Relaxed structures from a DFT study of the etch step SF6(g) → 3 F (each on 2 Ag) + SF3 (near the surface, with no covalent bond to it), where the SF3 is held as a cation (SF6 breaking its S-F bond) on bare Ag(111)

They can include metastable forms and reference structures, such as a clean host or a free molecule. Learned potentials proposed many of the starting structures, and made any amorphous part.

A slab (Ag64F6S), relaxed in r2SCAN+rVV10 with the first 32 atoms held:
71
Lattice="11.5303 0 0 -5.7651 9.9855 0 0 0 27.5" pbc="T T F"
Ag 0 1.664 6
Ag 2.883 1.664 6
Ag 5.765 1.664 6
Ag 8.648 1.664 6
Ag -1.441 4.161 6
Ag 1.441 4.161 6
Ag 4.324 4.161 6
Ag 7.206 4.161 6
Ag -2.883 6.657 6
Ag 0 6.657 6
Ag 2.883 6.657 6
Ag 5.765 6.657 6
Ag -4.324 9.153 6
Ag -1.441 9.153 6
Ag 1.441 9.153 6
Ag 4.324 9.153 6
Ag 1.441 0.832 8.354
Ag 4.324 0.832 8.354
Ag 7.206 0.832 8.354
Ag 10.089 0.832 8.354
Ag 0 3.329 8.354
Ag 2.883 3.329 8.354
Ag 5.765 3.329 8.354
Ag 8.648 3.329 8.354
Ag -1.441 5.825 8.354
Ag 1.441 5.825 8.354
Ag 4.324 5.825 8.354
Ag 7.206 5.825 8.354
Ag -2.883 8.321 8.354
Ag 0 8.321 8.354
Ag 2.883 8.321 8.354
Ag 5.765 8.321 8.354
Ag 2.873 0.006 10.696
Ag 5.756 0.005 10.694
Ag 8.642 0.006 10.695
Ag 11.523 0.005 10.697
Ag 1.433 2.501 10.698
Ag 4.315 2.502 10.695
Ag 7.199 2.502 10.695
Ag 10.081 2.501 10.697
Ag -0.007 4.994 10.695
Ag 2.874 4.995 10.696
Ag 5.757 4.998 10.697
Ag 8.64 4.997 10.696
Ag -1.45 7.494 10.694
Ag 1.434 7.494 10.693
Ag 4.318 7.495 10.695
Ag 7.198 7.494 10.696
Ag -0.01 1.671 13.044
Ag 2.873 1.67 13.044
Ag 5.755 1.673 13.036
Ag 8.637 1.671 13.044
Ag -1.452 4.166 13.045
Ag 1.432 4.167 13.049
Ag 4.314 4.166 13.044
Ag 7.197 4.167 13.044
Ag -2.893 6.663 13.039
Ag -0.009 6.66 13.032
Ag 2.876 6.661 13.031
Ag 5.756 6.663 13.046
Ag -4.334 9.16 13.044
Ag -1.453 9.161 13.037
Ag 1.434 9.163 13.029
Ag 4.314 9.16 13.045
F 1.74 8.178 16.128
F -0.199 9.278 16.14
F -0.183 7.048 16.152
S 0.461 8.174 17.056
F 1.104 9.297 17.949
F 1.121 7.069 17.96
F -0.817 8.168 17.972

A slab (Ag64F6S), relaxed in r2SCAN+rVV10 with the first 32 atoms held:
71
Lattice="11.5303 0 0 -5.7651 9.9855 0 0 0 27.5" pbc="T T F"
Ag 0 1.664 6
Ag 2.883 1.664 6
Ag 5.765 1.664 6
Ag 8.648 1.664 6
Ag -1.441 4.161 6
Ag 1.441 4.161 6
Ag 4.324 4.161 6
Ag 7.206 4.161 6
Ag -2.883 6.657 6
Ag 0 6.657 6
Ag 2.883 6.657 6
Ag 5.765 6.657 6
Ag -4.324 9.153 6
Ag -1.441 9.153 6
Ag 1.441 9.153 6
Ag 4.324 9.153 6
Ag 1.441 0.832 8.354
Ag 4.324 0.832 8.354
Ag 7.206 0.832 8.354
Ag 10.089 0.832 8.354
Ag 0 3.329 8.354
Ag 2.883 3.329 8.354
Ag 5.765 3.329 8.354
Ag 8.648 3.329 8.354
Ag -1.441 5.825 8.354
Ag 1.441 5.825 8.354
Ag 4.324 5.825 8.354
Ag 7.206 5.825 8.354
Ag -2.883 8.321 8.354
Ag 0 8.321 8.354
Ag 2.883 8.321 8.354
Ag 5.765 8.321 8.354
Ag 2.873 0.005 10.695
Ag 5.757 0.005 10.695
Ag 8.641 0.005 10.695
Ag 11.523 0.004 10.697
Ag 1.434 2.499 10.695
Ag 4.316 2.501 10.697
Ag 7.199 2.501 10.697
Ag 10.081 2.499 10.695
Ag -0.008 4.995 10.692
Ag 2.876 4.997 10.696
Ag 5.758 4.997 10.697
Ag 8.639 4.998 10.697
Ag -1.452 7.495 10.694
Ag 1.435 7.495 10.693
Ag 4.318 7.494 10.696
Ag 7.198 7.494 10.698
Ag -0.009 1.67 13.043
Ag 2.873 1.67 13.044
Ag 5.756 1.67 13.044
Ag 8.638 1.669 13.044
Ag -1.452 4.164 13.04
Ag 1.432 4.163 13.036
Ag 4.315 4.166 13.045
Ag 7.197 4.166 13.045
Ag -2.892 6.663 13.046
Ag -0.01 6.663 13.017
Ag 2.876 6.662 13.035
Ag 5.757 6.662 13.045
Ag -4.333 9.159 13.044
Ag -1.452 9.161 13.04
Ag 1.432 9.162 13.037
Ag 4.315 9.159 13.045
F -0.524 6.635 16.015
F 1.399 7.744 16.23
F 1.391 5.516 16.251
S 0.651 6.64 17.075
F -0.1 5.538 17.908
F -0.091 7.765 17.887
F 1.821 6.647 18.124
